Relaxed surfaces of CaPbTeO6 (P312)

Miller indices refer to the conventional cell with roughly a = 5.4 Å, c = 5.0 Å. A slab's termination, or an adsorbate's site, needn't be the most stable one. Unless it was free, the lattice is the bulk crystal's, which may come from another functional.

A (0001) slab (6 Ca, 36 O, 6 Pb and 6 Te atoms), relaxed in r2SCAN+rVV10:
54
Lattice="5.4076 0 0 0 9.3663 0 0 0 29.7662" pbc="T T F"
Ca 0.105 9.126 8.104
O 1.356 6.715 8.744
O 2.123 0.115 8.836
O 4.394 1.55 8.832
O 1.921 2.793 8.758
O 4.715 4.824 8.812
O 4.298 7.502 8.866
Pb 0.112 3.162 9.819
Te 2.782 1.568 9.936
Te 5.33 6.234 9.922
Pb 2.606 7.757 10.139
O 1.163 1.637 11.015
O 3.677 2.894 11.005
O 0.849 4.908 10.974
O 3.475 0.142 11.073
O 3.772 6.223 11.092
O 0.665 7.689 11.055
Ca 5.404 0.105 12.447
Ca 2.713 4.592 12.405
O 1.62 6.303 13.742
O 1.954 0.168 13.8
O 4.268 1.65 13.819
O 1.821 2.895 13.81
O 4.677 4.831 13.763
O 4.585 7.625 13.758
Te 0.022 6.253 14.835
Pb 2.725 7.814 14.844
Te 2.682 1.57 14.931
Pb 5.387 3.131 14.923
O 3.843 6.333 15.947
O 3.434 0.148 16.003
O 1.084 1.62 16.024
O 3.526 2.942 16.008
O 0.75 4.851 15.966
O 0.883 7.578 15.956
Ca 2.708 4.788 17.319
Ca 5.399 9.275 17.361
O 4.34 1.54 18.674
O 2.039 3.006 18.711
O 4.637 4.825 18.693
O 1.855 0.224 18.792
O 1.541 6.32 18.751
O 4.435 7.577 18.761
Pb 0.098 3.074 19.628
Te 2.782 1.551 19.844
Te 5.329 6.251 19.83
Pb 2.591 7.846 19.947
O 3.814 2.819 20.9
O 0.58 4.798 20.93
O 3.718 6.233 20.934
O 3.396 0.141 20.954
O 1.348 2.032 21.023
O 0.783 7.476 21.008
Ca 2.599 4.443 21.663

A (2-1-12) slab (6 Ca, 36 O, 6 Pb and 6 Te atoms), relaxed in r2SCAN+rVV10:
54
Lattice="7.3078 0 0 0 9.3663 0 0 0 26.7414" pbc="T T F"
O 5.294 4.514 7.598
O 0.392 6.42 8.413
O 0.155 3.049 8.48
Ca 1.825 4.709 8.841
Pb 5.765 6.298 8.792
O 3.757 3.007 8.988
Te 5.714 3.274 8.972
O 3.617 6.455 9.149
O 3.234 9.192 9.28
O 5.727 1.686 10.062
O 5.786 4.604 10.289
O 5.523 7.887 10.267
Pb 3.566 1.521 10.505
Te 3.604 7.814 10.548
Ca 7.265 9.36 10.734
O 1.675 7.688 10.85
O 1.466 1.754 11.07
O 1.454 4.509 11.133
O 3.752 6.467 11.944
O 3.797 9.217 11.885
O 3.555 2.999 12.131
Te 1.648 3.095 12.442
Pb 1.644 6.241 12.427
Ca 5.24 4.69 12.553
O 7.036 3.062 12.748
O 6.84 6.452 12.893
O 6.726 9.212 13.001
O 1.887 4.528 13.74
O 1.773 1.769 13.848
O 1.577 7.745 13.994
Ca 3.373 0.007 14.188
Pb 6.97 1.558 14.314
Te 6.965 7.778 14.299
O 5.058 7.682 14.611
O 4.861 1.784 14.798
O 4.816 4.533 14.856
O 7.16 9.192 15.609
O 7.147 6.438 15.671
O 6.938 3.005 15.891
Ca 1.349 4.677 16.007
Te 5.009 3.131 16.193
Pb 5.047 6.204 16.236
O 3.091 3.204 16.474
O 2.827 9.287 16.452
O 2.886 6.369 16.679
O 5.379 4.509 17.461
O 4.996 1.771 17.592
O 4.857 7.691 17.754
Te 2.899 7.957 17.769
Ca 6.788 0.026 17.9
Pb 2.848 1.615 17.949
O 0.914 1.737 18.328
O 1.15 7.732 18.261
O 3.319 9.197 19.143

A (0001) slab (10 Ca, 60 O, 10 Pb and 10 Te atoms), relaxed in r2SCAN+rVV10 with the first 32 atoms held:
90
Lattice="5.4076 0 0 0 9.3663 0 0 0 39.597" pbc="T T F"
O 3.448 0.15 15.982
O 1.109 1.622 15.982
O 3.554 2.911 15.982
O 0.744 4.833 15.982
O 3.813 6.305 15.982
O 0.85 7.595 15.982
Ca 0 0 17.341
Ca 2.704 4.683 17.341
O 1.959 0.15 18.699
O 4.298 1.622 18.699
O 1.854 2.911 18.699
O 4.663 4.833 18.699
O 1.594 6.305 18.699
O 4.558 7.595 18.699
Te 2.704 1.561 19.798
Pb 0 3.122 19.798
Te 0 6.244 19.798
Pb 2.704 7.805 19.798
O 3.448 0.15 20.898
O 1.109 1.622 20.898
O 3.554 2.911 20.898
O 0.744 4.833 20.898
O 3.813 6.305 20.898
O 0.85 7.595 20.898
Ca 0 0 22.256
Ca 2.704 4.683 22.256
O 1.959 0.15 23.615
O 4.298 1.622 23.615
O 1.854 2.911 23.615
O 4.663 4.833 23.615
O 1.594 6.305 23.615
O 4.558 7.595 23.615
Ca 0.097 9.152 8.094
O 1.381 6.681 8.746
O 2.122 0.105 8.826
O 4.376 1.559 8.825
O 1.895 2.777 8.754
O 4.717 4.821 8.813
O 4.325 7.506 8.862
Pb 0.097 3.157 9.832
Te 2.768 1.563 9.933
Te 5.344 6.228 9.919
Pb 2.618 7.753 10.122
O 1.146 1.61 11.008
O 3.652 2.897 11
O 0.842 4.894 10.984
O 3.479 0.139 11.06
O 3.783 6.228 11.087
O 0.685 7.67 11.057
Ca 5.404 0.063 12.448
Ca 2.713 4.615 12.405
O 1.968 0.148 13.783
O 4.29 1.641 13.786
O 1.844 2.895 13.78
O 4.667 4.831 13.778
O 1.598 6.3 13.775
O 4.559 7.605 13.786
Te 2.703 1.558 14.888
Pb 0 3.128 14.891
Te 0.001 6.247 14.875
Pb 2.704 7.799 14.881
Te 2.703 1.564 24.722
Pb 0 3.116 24.716
Te 0.001 6.242 24.709
Pb 2.704 7.811 24.706
O 3.444 0.148 25.819
O 1.106 1.617 25.822
O 3.552 2.922 25.811
O 0.736 4.831 25.814
O 3.821 6.325 25.811
O 0.86 7.578 25.817
Ca 2.708 4.746 27.149
Ca 5.398 9.299 27.192
O 4.329 1.545 28.51
O 2.019 2.987 28.54
O 4.633 4.822 28.537
O 1.861 0.211 28.613
O 1.558 6.293 28.589
O 4.46 7.58 28.597
Pb 0.085 3.07 29.475
Te 2.768 1.545 29.678
Te 5.344 6.246 29.664
Pb 2.607 7.84 29.765
O 3.786 2.823 30.735
O 3.394 0.138 30.784
O 0.582 4.788 30.771
O 3.736 6.242 30.772
O 0.809 7.46 30.843
O 1.323 1.998 30.851
Ca 2.607 4.469 31.503
